Relaxed structures from a DFT study of these cases:
- MoF6 adsorbed on amorphous Si3N4 with 4.3 NH2 and 4.3 NH per nm²
- the reaction MoF6 → MoF5* + F* (opening one of the surface's Si-N bonds) on amorphous Si3N4 with 4.3 NH2 and 4.3 NH per nm²
- the reaction N-H* + MoF6 → N-MoF5* + HF on amorphous Si3N4 with 4.3 NH2 and 4.3 NH per nm²

They can include metastable forms and reference structures, such as a clean host or a free molecule. Learned potentials proposed many of the starting structures, and made any amorphous part.

A slab (F6H28MoN46Si31), relaxed in r2SCAN+rVV10 with the first 39 atoms held:
112
Lattice="10.7284 0 0 0.5929 10.8538 0 0 0 27.5" pbc="T T F"
H 2.188 4.547 6
H 5.754 2.33 6.18
H 10.494 4.26 6.169
H 3.997 7.335 6.398
H 6.981 8.052 6.418
H 3.483 2.948 6.589
H 6.258 10.457 6.727
H 5.228 4.858 6.786
Si 1.007 4.578 6.898
H 1.956 8.568 7.009
H 10.335 1.802 7.178
N 3.734 6.919 7.282
Si 5.192 1.868 7.478
N 3.711 2.662 7.536
N 8.811 6.255 7.483
H 2.967 10.382 7.474
N 5.474 0.144 7.553
H 8.732 0.884 7.606
H 11.187 8.916 7.608
N 0.959 6.191 7.706
Si 7.428 7.49 7.714
N 8.138 0.096 7.828
Si 4.791 5.75 7.882
Si 2.231 7.385 7.867
N 10.335 8.554 8.019
N 1.193 3.546 8.276
Si 10.277 6.88 8.401
N 3.258 10.443 8.433
Si 10.619 2.415 8.501
N 6.178 6.616 8.522
Si 6.696 0.455 8.708
N 6.376 2.136 8.84
Si 2.89 3.427 8.774
Si 9.291 9.658 8.783
Si 8.696 4.95 8.914
N 7.897 8.588 8.904
N 9.094 3.269 8.985
N 3.942 4.813 9.137
N 2.371 7.853 9.543
Si 2.253 0.804 9.604
N 0.536 1.126 9.574
Si 3.465 9.264 9.646
Si 7.495 3.033 9.833
N 9.795 5.964 9.778
N 7.272 4.739 9.883
N 3.088 2.256 9.98
N 4.971 8.659 10.024
Si 6.644 8.913 10.045
Si 6.431 6.202 10.215
N 7.122 10.53 10.343
N 9.683 10.456 10.337
Si 3.913 5.11 10.82
N 3.388 10.585 10.835
Si 10.561 0.202 10.929
Si 1.943 7.089 11.103
N 7.056 7.583 11.083
N 5.015 6.289 11.23
N 2.283 5.359 11.258
Si 10.005 5.771 11.438
N 7.787 2.475 11.457
Si 8.433 10.323 11.521
Si 3.667 2.46 11.592
N 4.627 3.81 11.599
Si 4.685 7.931 11.626
N 11.081 7.076 11.734
N 10.496 4.138 11.807
N 1.027 9.693 11.774
N 4.75 1.275 12.193
N 10.46 1.375 12.246
N 3.029 7.955 12.15
Si 4.42 10.704 12.216
Si 9.413 2.795 12.262
Si 1.422 4.281 12.347
N 8.931 8.865 12.401
Si 6.457 1.783 12.545
N 2.204 2.732 12.508
H 5.095 4.012 12.48
N 8.687 6.014 12.498
Si 10.622 8.585 12.461
Si 7.891 7.509 12.567
N 5.277 9.274 12.566
N 7.4 0.405 12.895
Si 1.24 1.459 13.103
Si 2.209 9.196 13.141
H 8.603 5.349 13.256
N 2.328 0.05 13.355
H 5.503 9.111 13.538
H 7.847 10.697 13.722
N 6.181 2.886 13.819
N 9.077 3.193 13.921
N 0.756 8.703 13.943
N 1.348 4.834 13.995
N 7.011 7.538 14.039
H 0.933 5.752 14.118
H 6.953 3.4 14.215
H 9.862 3.655 14.372
H 6.645 6.687 14.437
H 8.728 2.45 14.513
H 5.445 2.662 14.475
H 2.244 4.842 14.471
F 3.225 8.94 14.568
H 0.739 8.17 14.797
H 7.221 8.209 14.761
N 1.071 1.661 14.852
F 5.098 10.625 14.908
F 3.561 1.871 14.997
H 1.28 2.593 15.2
H 0.235 1.299 15.296
Mo 2.758 0.218 15.501
F 1.706 10.297 15.91
F 3.932 9.926 16.834
F 2.45 1.297 16.991

A slab (F6H28MoN46Si31), relaxed in r2SCAN+rVV10 with the first 39 atoms held:
112
Lattice="10.7284 0 0 0.5929 10.8538 0 0 0 27.5" pbc="T T F"
H 2.188 4.547 6
H 5.754 2.33 6.18
H 10.494 4.26 6.169
H 3.997 7.335 6.398
H 6.981 8.052 6.418
H 3.483 2.948 6.589
H 6.258 10.457 6.727
H 5.228 4.858 6.786
Si 1.007 4.578 6.898
H 1.956 8.568 7.009
H 10.335 1.802 7.178
N 3.734 6.919 7.282
Si 5.192 1.868 7.478
N 3.711 2.662 7.536
N 8.811 6.255 7.483
H 2.967 10.382 7.474
N 5.474 0.144 7.553
H 8.732 0.884 7.606
H 11.187 8.916 7.608
N 0.959 6.191 7.706
Si 7.428 7.49 7.714
N 8.138 0.096 7.828
Si 4.791 5.75 7.882
Si 2.231 7.385 7.867
N 10.335 8.554 8.019
N 1.193 3.546 8.276
Si 10.277 6.88 8.401
N 3.258 10.443 8.433
Si 10.619 2.415 8.501
N 6.178 6.616 8.522
Si 6.696 0.455 8.708
N 6.376 2.136 8.84
Si 2.89 3.427 8.774
Si 9.291 9.658 8.783
Si 8.696 4.95 8.914
N 7.897 8.588 8.904
N 9.094 3.269 8.985
N 3.942 4.813 9.137
N 2.371 7.853 9.543
Si 2.26 0.792 9.614
N 0.54 1.141 9.561
Si 3.487 9.262 9.63
Si 7.493 3.031 9.842
N 9.809 5.956 9.792
N 7.276 4.744 9.892
N 3.083 2.255 9.985
N 4.979 8.626 10.001
Si 6.638 8.917 10.042
Si 6.426 6.205 10.216
N 7.1 10.531 10.341
N 9.641 10.527 10.314
Si 3.935 5.095 10.822
N 3.427 10.561 10.806
Si 10.524 0.267 10.895
Si 1.964 7.085 11.109
N 7.037 7.59 11.101
N 5.012 6.291 11.238
N 2.311 5.355 11.296
N 7.788 2.466 11.463
Si 10.031 5.758 11.46
Si 8.42 10.338 11.51
Si 3.677 2.443 11.598
N 4.666 3.78 11.563
Si 4.698 7.948 11.623
N 0.966 9.677 11.591
N 0.386 7.054 11.781
N 10.532 4.128 11.874
N 3.029 8.005 12.146
N 4.744 1.264 12.232
N 10.488 1.36 12.267
Si 9.419 2.759 12.294
Si 1.477 4.237 12.339
Si 4.375 10.707 12.265
Si 10.629 8.591 12.426
N 8.952 8.861 12.364
N 2.235 2.704 12.542
H 5.077 4.019 12.46
N 8.727 6.031 12.526
Si 6.446 1.775 12.552
Si 7.904 7.513 12.558
N 5.259 9.281 12.589
Si 2.133 9.381 12.844
N 7.383 0.389 12.895
Si 1.28 1.415 13.221
H 8.568 5.321 13.233
N 2.935 10.847 13.309
H 5.762 9.126 13.458
H 7.869 10.683 13.728
N 6.173 2.834 13.858
N 8.974 3.18 13.917
F 4.018 5.435 13.86
N 0.835 8.859 13.87
N 1.482 4.94 14.025
H 1.026 5.852 14.017
N 7.014 7.647 14.032
H 6.826 3.527 14.184
H 6.278 6.981 14.24
H 8.411 2.475 14.38
H 5.309 2.792 14.374
H 9.814 3.269 14.481
H 0.908 4.324 14.603
H 0.936 8.249 14.665
N 0.807 1.936 14.801
H 7.569 7.779 14.867
F 3.359 3.461 15.082
H 0.113 1.342 15.241
H 1.594 2.025 15.435
F 2.339 6.919 15.434
Mo 3.213 5.273 15.533
F 4.618 6.456 15.878
F 1.684 4.881 16.535
F 3.975 4.588 17.074

A slab (F6H28MoN46Si31), relaxed in r2SCAN+rVV10 with the first 39 atoms held:
112
Lattice="10.7284 0 0 0.5929 10.8538 0 0 0 27.5" pbc="T T F"
H 2.188 4.547 6
H 5.754 2.33 6.18
H 10.494 4.26 6.169
H 3.997 7.335 6.398
H 6.981 8.052 6.418
H 3.483 2.948 6.589
H 6.258 10.457 6.727
H 5.228 4.858 6.786
Si 1.007 4.578 6.898
H 1.956 8.568 7.009
H 10.335 1.802 7.178
N 3.734 6.919 7.282
Si 5.192 1.868 7.478
N 3.711 2.662 7.536
N 8.811 6.255 7.483
H 2.967 10.382 7.474
N 5.474 0.144 7.553
H 8.732 0.884 7.606
H 11.187 8.916 7.608
N 0.959 6.191 7.706
Si 7.428 7.49 7.714
N 8.138 0.096 7.828
Si 4.791 5.75 7.882
Si 2.231 7.385 7.867
N 10.335 8.554 8.019
N 1.193 3.546 8.276
Si 10.277 6.88 8.401
N 3.258 10.443 8.433
Si 10.619 2.415 8.501
N 6.178 6.616 8.522
Si 6.696 0.455 8.708
N 6.376 2.136 8.84
Si 2.89 3.427 8.774
Si 9.291 9.658 8.783
Si 8.696 4.95 8.914
N 7.897 8.588 8.904
N 9.094 3.269 8.985
N 3.942 4.813 9.137
N 2.371 7.853 9.543
Si 2.259 0.794 9.614
N 0.538 1.14 9.562
Si 3.486 9.263 9.632
Si 7.494 3.031 9.841
N 9.811 5.954 9.791
N 7.274 4.743 9.889
N 3.082 2.258 9.988
N 4.979 8.629 10.005
Si 6.639 8.915 10.042
Si 6.426 6.204 10.215
N 7.099 10.53 10.342
N 9.639 10.522 10.316
Si 3.932 5.1 10.822
N 3.425 10.562 10.807
Si 10.521 0.268 10.896
Si 1.96 7.087 11.108
N 7.046 7.586 11.094
N 5.012 6.293 11.235
N 2.307 5.357 11.293
N 7.786 2.468 11.463
Si 10.032 5.755 11.458
Si 8.417 10.335 11.512
Si 3.674 2.443 11.602
N 4.651 3.79 11.583
Si 4.694 7.948 11.624
N 0.96 9.678 11.597
N 11.11 7.055 11.782
N 10.536 4.126 11.875
N 3.025 8.011 12.139
N 4.744 1.263 12.228
N 10.485 1.36 12.267
Si 9.417 2.761 12.297
Si 1.479 4.234 12.338
Si 4.375 10.706 12.265
Si 10.625 8.59 12.432
N 8.946 8.86 12.377
N 2.233 2.701 12.548
H 5.07 4.03 12.476
N 8.721 6.019 12.517
Si 6.445 1.777 12.553
Si 7.905 7.503 12.555
N 5.262 9.28 12.59
Si 2.131 9.381 12.845
N 7.382 0.391 12.894
Si 1.276 1.412 13.224
H 8.585 5.317 13.238
N 2.935 10.844 13.31
H 5.725 9.107 13.476
H 7.881 10.693 13.734
N 6.173 2.829 13.863
N 8.974 3.193 13.916
F 3.953 5.729 13.863
N 0.836 8.855 13.874
N 1.505 4.945 14.022
H 1.097 5.88 13.989
N 7.006 7.603 14.032
H 6.793 3.558 14.171
H 6.386 6.83 14.25
H 8.376 2.518 14.38
H 5.304 2.802 14.372
H 9.816 3.247 14.484
H 0.896 4.366 14.602
H 0.942 8.243 14.668
N 0.789 1.926 14.799
H 7.559 7.809 14.854
F 3.341 3.416 15.134
H 0.1 1.324 15.235
F 2.47 6.928 15.348
H 1.564 2.042 15.442
Mo 3.254 5.242 15.521
F 5.087 4.917 15.74
F 1.787 4.631 16.508
F 3.622 5.963 17.183

A slab (F6H28MoN46Si31), relaxed in r2SCAN+rVV10 with the first 39 atoms held:
112
Lattice="10.7284 0 0 0.5929 10.8538 0 0 0 27.5" pbc="T T F"
H 2.188 4.547 6
H 5.754 2.33 6.18
H 10.494 4.26 6.169
H 3.997 7.335 6.398
H 6.981 8.052 6.418
H 3.483 2.948 6.589
H 6.258 10.457 6.727
H 5.228 4.858 6.786
Si 1.007 4.578 6.898
H 1.956 8.568 7.009
H 10.335 1.802 7.178
N 3.734 6.919 7.282
Si 5.192 1.868 7.478
N 3.711 2.662 7.536
N 8.811 6.255 7.483
H 2.967 10.382 7.474
N 5.474 0.144 7.553
H 8.732 0.884 7.606
H 11.187 8.916 7.608
N 0.959 6.191 7.706
Si 7.428 7.49 7.714
N 8.138 0.096 7.828
Si 4.791 5.75 7.882
Si 2.231 7.385 7.867
N 10.335 8.554 8.019
N 1.193 3.546 8.276
Si 10.277 6.88 8.401
N 3.258 10.443 8.433
Si 10.619 2.415 8.501
N 6.178 6.616 8.522
Si 6.696 0.455 8.708
N 6.376 2.136 8.84
Si 2.89 3.427 8.774
Si 9.291 9.658 8.783
Si 8.696 4.95 8.914
N 7.897 8.588 8.904
N 9.094 3.269 8.985
N 3.942 4.813 9.137
N 2.371 7.853 9.543
Si 2.292 0.765 9.613
N 0.568 1.146 9.563
N 5.112 8.646 9.575
Si 3.568 9.196 9.567
Si 7.484 3.037 9.837
N 9.792 5.968 9.779
N 7.241 4.761 9.863
N 3.086 2.251 10.009
Si 6.659 8.904 10.048
Si 6.405 6.239 10.258
N 9.641 10.58 10.287
N 7.094 10.53 10.359
Si 3.897 5.112 10.815
N 3.543 10.472 10.764
Si 10.524 0.301 10.881
Si 1.95 7.083 11.1
N 7.072 7.578 11.113
N 4.936 6.373 11.186
N 2.284 5.362 11.28
Si 10.026 5.752 11.437
N 7.777 2.486 11.46
Si 8.434 10.374 11.491
Si 3.656 2.458 11.641
N 4.624 3.822 11.612
N 0.984 9.703 11.555
N 11.093 7.072 11.742
N 10.521 4.119 11.77
N 4.748 1.259 12.242
N 2.933 7.99 12.241
Si 4.409 10.668 12.24
N 10.477 1.377 12.26
Si 9.433 2.8 12.276
Si 4.581 7.656 12.292
N 8.986 8.901 12.271
Si 1.426 4.271 12.398
Si 10.638 8.613 12.37
H 5.074 4.046 12.497
N 8.707 6.01 12.496
Si 7.985 7.539 12.537
Si 6.453 1.793 12.556
N 2.226 2.728 12.605
N 5.233 9.211 12.631
N 7.381 0.397 12.889
Si 2.089 9.418 12.851
N 2.353 0.005 13.239
Si 1.262 1.422 13.229
H 8.687 5.39 13.299
H 5.994 9.212 13.31
F 4.828 6.812 13.75
N 6.209 2.887 13.837
H 7.963 10.736 13.756
N 9.05 3.268 13.9
N 0.776 8.913 13.856
N 1.297 4.923 13.977
H 1.196 5.921 14.094
N 7.342 7.86 14.104
H 6.935 3.509 14.16
H 9.896 3.603 14.361
H 8.653 2.543 14.484
H 5.416 2.812 14.453
H 0.887 8.27 14.627
H 1.919 4.556 14.68
H 6.975 7.115 14.678
H 7.998 8.393 14.661
N 0.765 1.736 14.838
H 10.699 1.191 15.146
F 4.033 4.942 15.31
H 1.495 1.66 15.533
F 2.518 7.092 15.542
F 4.761 8.426 15.774
Mo 4.328 6.661 15.878
F 6.134 6.186 16.198
F 3.954 6.493 17.664

A slab (F6H28MoN46Si31), relaxed in r2SCAN+rVV10 with the first 39 atoms held:
112
Lattice="10.7284 0 0 0.5929 10.8538 0 0 0 27.5" pbc="T T F"
H 2.188 4.547 6
H 5.754 2.33 6.18
H 10.494 4.26 6.169
H 3.997 7.335 6.398
H 6.981 8.052 6.418
H 3.483 2.948 6.589
H 6.258 10.457 6.727
H 5.228 4.858 6.786
Si 1.007 4.578 6.898
H 1.956 8.568 7.009
H 10.335 1.802 7.178
N 3.734 6.919 7.282
Si 5.192 1.868 7.478
N 3.711 2.662 7.536
N 8.811 6.255 7.483
H 2.967 10.382 7.474
N 5.474 0.144 7.553
H 8.732 0.884 7.606
H 11.187 8.916 7.608
N 0.959 6.191 7.706
Si 7.428 7.49 7.714
N 8.138 0.096 7.828
Si 4.791 5.75 7.882
Si 2.231 7.385 7.867
N 10.335 8.554 8.019
N 1.193 3.546 8.276
Si 10.277 6.88 8.401
N 3.258 10.443 8.433
Si 10.619 2.415 8.501
N 6.178 6.616 8.522
Si 6.696 0.455 8.708
N 6.376 2.136 8.84
Si 2.89 3.427 8.774
Si 9.291 9.658 8.783
Si 8.696 4.95 8.914
N 7.897 8.588 8.904
N 9.094 3.269 8.985
N 3.942 4.813 9.137
N 2.371 7.853 9.543
Si 2.26 0.798 9.612
N 0.538 1.133 9.561
Si 3.48 9.252 9.624
Si 7.496 3.03 9.839
N 9.802 5.961 9.786
N 7.266 4.741 9.874
N 3.076 2.26 9.996
N 4.985 8.635 10.011
Si 6.654 8.912 10.049
Si 6.429 6.2 10.224
N 7.101 10.529 10.345
N 9.639 10.516 10.319
Si 3.912 5.104 10.824
N 3.441 10.552 10.798
Si 10.518 0.27 10.903
Si 1.954 7.071 11.108
N 7.055 7.582 11.092
N 5.008 6.293 11.235
N 2.285 5.354 11.26
N 7.789 2.475 11.459
Si 10.031 5.742 11.45
Si 8.418 10.341 11.523
Si 3.651 2.458 11.624
N 4.627 3.803 11.599
Si 4.699 7.942 11.637
N 0.96 9.681 11.611
N 10.532 4.118 11.831
N 11.098 7.062 11.762
N 3.031 7.997 12.144
N 4.747 1.274 12.221
N 10.478 1.36 12.268
Si 9.435 2.783 12.283
Si 4.393 10.713 12.254
Si 1.468 4.272 12.403
Si 10.623 8.582 12.435
N 8.942 8.867 12.388
Si 6.453 1.791 12.546
H 5.069 4.022 12.489
N 8.698 5.999 12.491
N 2.22 2.703 12.575
Si 7.912 7.497 12.563
N 5.28 9.283 12.584
Si 2.139 9.364 12.843
N 7.388 0.406 12.897
Si 1.267 1.412 13.226
H 8.636 5.343 13.263
N 2.938 10.84 13.269
H 5.627 9.107 13.518
H 7.849 10.712 13.735
N 6.181 2.895 13.82
N 9.017 3.201 13.917
N 0.854 8.829 13.877
N 1.614 4.991 13.95
N 7.037 7.549 14.04
H 1.347 5.954 14.086
H 6.935 3.453 14.191
H 8.591 2.441 14.436
H 9.863 3.451 14.422
H 6.676 6.698 14.443
H 5.435 2.712 14.474
H 0.938 8.22 14.676
N 0.806 1.823 14.835
H 1.454 4.426 14.77
H 7.305 8.202 14.761
H 10.773 1.27 15.211
F 3.958 1.213 15.399
F 6.46 10.307 15.415
H 1.579 1.778 15.488
F 4.026 9.493 15.628
Mo 5.048 10.712 16.573
F 5.54 1.036 17.493
F 3.011 0.301 17.616
F 5.604 9.372 17.709

A slab (F6H28MoN46Si31), relaxed in r2SCAN+rVV10 with the first 39 atoms held:
112
Lattice="10.7284 0 0 0.5929 10.8538 0 0 0 27.5" pbc="T T F"
H 2.188 4.547 6
H 5.754 2.33 6.18
H 10.494 4.26 6.169
H 3.997 7.335 6.398
H 6.981 8.052 6.418
H 3.483 2.948 6.589
H 6.258 10.457 6.727
H 5.228 4.858 6.786
Si 1.007 4.578 6.898
H 1.956 8.568 7.009
H 10.335 1.802 7.178
N 3.734 6.919 7.282
Si 5.192 1.868 7.478
N 3.711 2.662 7.536
N 8.811 6.255 7.483
H 2.967 10.382 7.474
N 5.474 0.144 7.553
H 8.732 0.884 7.606
H 11.187 8.916 7.608
N 0.959 6.191 7.706
Si 7.428 7.49 7.714
N 8.138 0.096 7.828
Si 4.791 5.75 7.882
Si 2.231 7.385 7.867
N 10.335 8.554 8.019
N 1.193 3.546 8.276
Si 10.277 6.88 8.401
N 3.258 10.443 8.433
Si 10.619 2.415 8.501
N 6.178 6.616 8.522
Si 6.696 0.455 8.708
N 6.376 2.136 8.84
Si 2.89 3.427 8.774
Si 9.291 9.658 8.783
Si 8.696 4.95 8.914
N 7.897 8.588 8.904
N 9.094 3.269 8.985
N 3.942 4.813 9.137
N 2.371 7.853 9.543
Si 2.293 0.765 9.614
N 0.57 1.148 9.564
N 5.113 8.649 9.573
Si 3.567 9.196 9.567
Si 7.483 3.037 9.839
N 9.789 5.971 9.78
N 7.242 4.762 9.866
N 3.087 2.252 10.01
Si 6.659 8.906 10.048
Si 6.404 6.24 10.258
N 9.643 10.585 10.284
N 7.095 10.531 10.357
Si 3.897 5.11 10.814
N 3.543 10.471 10.765
Si 10.526 0.303 10.882
Si 1.953 7.079 11.1
N 7.066 7.58 11.119
N 4.932 6.375 11.178
N 2.284 5.359 11.279
Si 10.021 5.754 11.438
N 7.775 2.484 11.46
Si 8.436 10.38 11.488
Si 3.655 2.459 11.642
N 4.627 3.822 11.612
N 0.987 9.703 11.554
N 11.095 7.07 11.739
N 10.513 4.12 11.768
N 4.745 1.258 12.242
N 2.935 7.983 12.245
Si 4.406 10.668 12.242
N 10.477 1.376 12.263
Si 9.427 2.799 12.279
Si 4.584 7.653 12.295
N 8.993 8.904 12.258
Si 1.417 4.27 12.394
Si 10.641 8.612 12.362
H 5.071 4.05 12.498
N 8.71 6.022 12.507
Si 7.988 7.55 12.538
Si 6.449 1.792 12.561
N 2.225 2.733 12.604
N 5.226 9.21 12.64
Si 2.093 9.416 12.848
N 7.378 0.395 12.887
N 2.348 0.006 13.238
Si 1.262 1.429 13.232
H 8.669 5.383 13.297
H 6.002 9.214 13.303
F 4.868 6.792 13.739
H 7.962 10.738 13.756
N 6.207 2.87 13.851
N 9.04 3.275 13.897
N 0.777 8.909 13.854
N 1.266 4.924 13.973
H 1.069 5.911 14.054
N 7.356 7.918 14.099
H 6.906 3.53 14.154
H 5.372 2.859 14.415
H 9.894 3.58 14.365
H 8.621 2.559 14.478
H 1.972 4.649 14.639
H 0.872 8.264 14.625
H 8.012 8.46 14.645
H 6.96 7.204 14.687
N 0.767 1.764 14.835
H 10.774 1.154 15.197
F 3.876 4.525 15.273
F 2.891 7.019 15.401
H 1.512 1.834 15.516
F 6.188 5.576 15.594
Mo 4.486 6.24 15.825
F 5.221 7.882 16.352
F 4.166 5.783 17.57

A slab (H28N46Si31), relaxed in r2SCAN+rVV10 with the first 39 atoms held:
105
Lattice="10.7284 0 0 0.5929 10.8538 0 0 0 27.5" pbc="T T F"
H 2.188 4.547 6
H 5.754 2.33 6.18
H 10.494 4.261 6.169
H 3.997 7.335 6.398
H 6.981 8.052 6.417
H 3.483 2.948 6.589
H 6.258 10.457 6.727
H 5.228 4.859 6.786
Si 1.007 4.577 6.898
H 1.956 8.568 7.009
H 10.335 1.802 7.178
N 3.734 6.919 7.282
Si 5.192 1.868 7.478
N 3.711 2.662 7.536
N 8.811 6.255 7.483
H 2.967 10.382 7.474
N 5.474 0.144 7.553
H 8.732 0.884 7.605
H 11.187 8.916 7.608
N 0.959 6.191 7.706
Si 7.428 7.49 7.714
N 8.138 0.096 7.828
Si 4.791 5.75 7.882
Si 2.231 7.385 7.867
N 10.335 8.554 8.019
N 1.193 3.546 8.275
Si 10.277 6.88 8.401
N 3.258 10.443 8.433
Si 10.619 2.415 8.501
N 6.178 6.616 8.522
Si 6.697 0.455 8.707
N 6.376 2.136 8.839
Si 2.889 3.427 8.774
Si 9.291 9.658 8.783
Si 8.696 4.95 8.914
N 7.897 8.588 8.904
N 9.094 3.269 8.985
N 3.942 4.813 9.137
N 2.371 7.853 9.543
Si 2.26 0.795 9.617
N 0.538 1.134 9.558
Si 3.486 9.26 9.628
Si 7.498 3.029 9.837
N 9.798 5.966 9.785
N 7.274 4.739 9.891
N 3.068 2.265 10.006
N 4.98 8.624 9.998
Si 6.639 8.917 10.039
Si 6.424 6.198 10.215
N 7.101 10.53 10.345
N 9.645 10.517 10.316
Si 3.917 5.095 10.824
N 3.429 10.558 10.806
Si 10.525 0.267 10.897
Si 1.964 7.065 11.101
N 7.037 7.588 11.096
N 5.013 6.282 11.248
N 2.292 5.342 11.27
Si 10.037 5.743 11.444
N 7.791 2.458 11.457
Si 8.424 10.337 11.511
Si 3.646 2.45 11.633
N 4.626 3.793 11.604
Si 4.702 7.942 11.613
N 0.966 9.681 11.612
N 10.528 4.111 11.799
N 11.111 7.052 11.761
N 3.035 7.988 12.145
N 4.742 1.271 12.245
N 10.482 1.357 12.266
Si 9.441 2.778 12.272
Si 4.383 10.704 12.259
Si 1.446 4.258 12.395
Si 10.637 8.575 12.423
N 8.958 8.862 12.376
Si 6.454 1.777 12.538
H 5.1 4.014 12.474
N 8.724 6.018 12.505
Si 7.921 7.504 12.539
N 2.221 2.7 12.611
N 5.268 9.276 12.582
Si 2.147 9.365 12.839
N 7.386 0.39 12.9
Si 1.264 1.386 13.24
H 8.605 5.332 13.242
N 2.953 10.826 13.313
H 5.761 9.115 13.453
H 7.843 10.667 13.717
N 6.211 2.889 13.817
N 9.045 3.23 13.905
N 0.861 8.811 13.876
N 1.403 4.957 13.974
H 1.456 5.964 14.033
N 7.034 7.625 14.033
H 6.981 3.435 14.177
H 6.398 6.862 14.237
H 9.884 3.573 14.368
H 8.686 2.465 14.466
H 5.457 2.74 14.468
H 0.953 8.148 14.631
H 1.973 4.521 14.681
H 7.625 7.767 14.841
N 0.756 1.73 14.851
H 10.659 1.213 15.126
H 1.476 1.545 15.538

A slab (H28N46Si31), relaxed in r2SCAN+rVV10 with the first 39 atoms held:
105
Lattice="10.7284 0 0 0.5929 10.8538 0 0 0 27.5" pbc="T T F"
H 2.188 4.547 6
H 5.754 2.33 6.18
H 10.494 4.261 6.169
H 3.997 7.335 6.398
H 6.981 8.052 6.417
H 3.483 2.948 6.589
H 6.258 10.457 6.727
H 5.228 4.859 6.786
Si 1.007 4.577 6.898
H 1.956 8.568 7.009
H 10.335 1.802 7.178
N 3.734 6.919 7.282
Si 5.192 1.868 7.478
N 3.711 2.662 7.536
N 8.811 6.255 7.483
H 2.967 10.382 7.474
N 5.474 0.144 7.553
H 8.732 0.884 7.605
H 11.187 8.916 7.608
N 0.959 6.191 7.706
Si 7.428 7.49 7.714
N 8.138 0.096 7.828
Si 4.791 5.75 7.882
Si 2.231 7.385 7.867
N 10.335 8.554 8.019
N 1.193 3.546 8.275
Si 10.277 6.88 8.401
N 3.258 10.443 8.433
Si 10.619 2.415 8.501
N 6.178 6.616 8.522
Si 6.697 0.455 8.707
N 6.376 2.136 8.839
Si 2.889 3.427 8.774
Si 9.291 9.658 8.783
Si 8.696 4.95 8.914
N 7.897 8.588 8.904
N 9.094 3.269 8.985
N 3.942 4.813 9.137
N 2.371 7.853 9.543
Si 2.26 0.794 9.616
N 0.538 1.137 9.562
Si 3.485 9.261 9.629
Si 7.496 3.029 9.838
N 9.804 5.958 9.787
N 7.273 4.741 9.891
N 3.076 2.261 9.996
N 4.979 8.626 10
Si 6.638 8.917 10.039
Si 6.423 6.199 10.216
N 7.101 10.531 10.344
N 9.643 10.518 10.316
Si 3.916 5.1 10.822
N 3.424 10.558 10.808
Si 10.522 0.268 10.899
Si 1.962 7.071 11.101
N 7.037 7.588 11.097
N 5.012 6.284 11.249
N 2.291 5.348 11.266
Si 10.042 5.741 11.45
N 7.787 2.461 11.458
Si 8.422 10.337 11.511
Si 3.653 2.447 11.62
N 4.631 3.793 11.596
Si 4.699 7.945 11.616
N 0.962 9.683 11.613
N 10.533 4.113 11.835
N 11.107 7.058 11.758
N 3.032 7.995 12.142
N 4.74 1.268 12.237
N 10.478 1.356 12.271
Si 9.433 2.776 12.275
Si 4.376 10.706 12.263
Si 1.472 4.264 12.398
Si 10.633 8.577 12.423
N 8.955 8.862 12.378
Si 6.447 1.775 12.542
H 5.076 4.033 12.474
N 8.727 6.02 12.51
Si 7.918 7.504 12.541
N 2.224 2.694 12.58
N 5.262 9.278 12.588
Si 2.142 9.368 12.84
N 7.384 0.391 12.898
Si 1.268 1.4 13.224
H 8.585 5.317 13.227
N 2.941 10.832 13.317
H 5.759 9.117 13.457
H 7.851 10.674 13.722
N 6.193 2.841 13.853
N 8.997 3.211 13.904
N 0.856 8.814 13.877
N 1.629 4.988 13.951
H 1.341 5.952 14.046
N 7.031 7.623 14.033
H 6.884 3.495 14.182
H 6.402 6.858 14.248
H 8.537 2.462 14.411
H 5.331 2.824 14.371
H 9.845 3.427 14.421
H 0.958 8.151 14.631
N 0.777 1.841 14.827
H 1.357 4.437 14.753
H 7.618 7.786 14.842
H 10.73 1.289 15.174
H 1.533 1.757 15.497
